Relaxed surfaces of VZn11O12 (R3)

Miller indices refer to the conventional cell with roughly a = 5.6 Å, c = 31.3 Å. A slab's termination, or an adsorbate's site, needn't be the most stable one. Unless it was free, the lattice is the bulk crystal's, which may come from another functional.

A (0001) slab (12 O, 1 V and 11 Zn atoms, net moment 1.4 μB), relaxed in RPBE with the first 12 atoms held:
24
Lattice="5.7714 0 0 -2.8857 4.9982 0 0 0 23.2079" pbc="T T F"
O 0.893 1.785 6.208
O -1.786 3.332 6.208
O 0.893 4.879 6.208
Zn 0 0 6.632
Zn 2.886 1.666 6.633
V 0 3.332 6.666
O 0 3.332 8.59
O 0 0 8.681
O 2.886 1.666 8.681
Zn 3.86 0.021 9.374
Zn 0.974 1.644 9.374
Zn 3.823 3.332 9.374
O 0.957 1.673 11.403
O -1.915 3.333 11.403
O 0.958 4.99 11.403
Zn 0 0 12.026
Zn 2.886 1.666 12.021
Zn 0 3.332 12.046
O 0 0 14.138
O 2.886 1.666 14.135
O 0 3.332 14.155
Zn 3.849 0.003 14.637
Zn 0.964 1.663 14.637
Zn 3.844 3.332 14.637

A (0001) slab (12 O, 1 V and 11 Zn atoms, net moment 1.4 μB), relaxed in RPBE with the first 12 atoms held:
24
Lattice="5.7714 0 0 -2.8857 4.9982 0 0 0 23.2079" pbc="T T F"
Zn 3.848 0.002 6.065
Zn 0.963 1.665 6.065
Zn 3.846 3.332 6.065
O 0 0 6.57
O 2.886 1.666 6.573
O 0 3.332 6.56
Zn 0 0 8.674
Zn 2.886 1.666 8.678
Zn 0 3.332 8.664
O 0.958 1.671 9.325
O -1.917 3.333 9.325
O 0.959 4.992 9.325
Zn 3.863 0.027 11.359
Zn 0.977 1.639 11.359
Zn 3.816 3.332 11.359
O 0 0 11.985
O 2.886 1.666 11.984
O 0 3.332 12.083
V 0 3.332 14.019
Zn 0 0 14.056
Zn 2.886 1.666 14.055
O 0.898 1.777 14.467
O -1.796 3.332 14.467
O 0.898 4.888 14.467

A (0001) slab with N added as an adsorbate (1 N, 12 O, 1 V and 11 Zn atoms), relaxed in RPBE with the first 12 atoms held:
25
Lattice="5.7714 0 0 -2.8857 4.9982 0 0 0 23.2079" pbc="T T F"
O 0.893 1.785 6.208
O -1.786 3.332 6.208
O 0.893 4.879 6.208
Zn 0 0 6.632
Zn 2.886 1.666 6.633
V 0 3.332 6.666
O 0 3.332 8.59
O 0 0 8.681
O 2.886 1.666 8.681
Zn 3.86 0.021 9.374
Zn 0.974 1.644 9.374
Zn 3.823 3.332 9.374
O 0.977 1.639 11.338
O -1.892 3.365 11.337
O 0.917 4.987 11.337
Zn 2.912 1.711 12.069
Zn 0.027 3.284 12.085
Zn 2.832 4.997 12.07
O 3.018 1.885 14.023
O 0.132 3.106 14.036
O 2.632 4.995 14.024
Zn 1.055 1.508 14.768
Zn -1.833 3.484 14.766
Zn 0.787 4.997 14.767
N -0.959 4.996 15.739
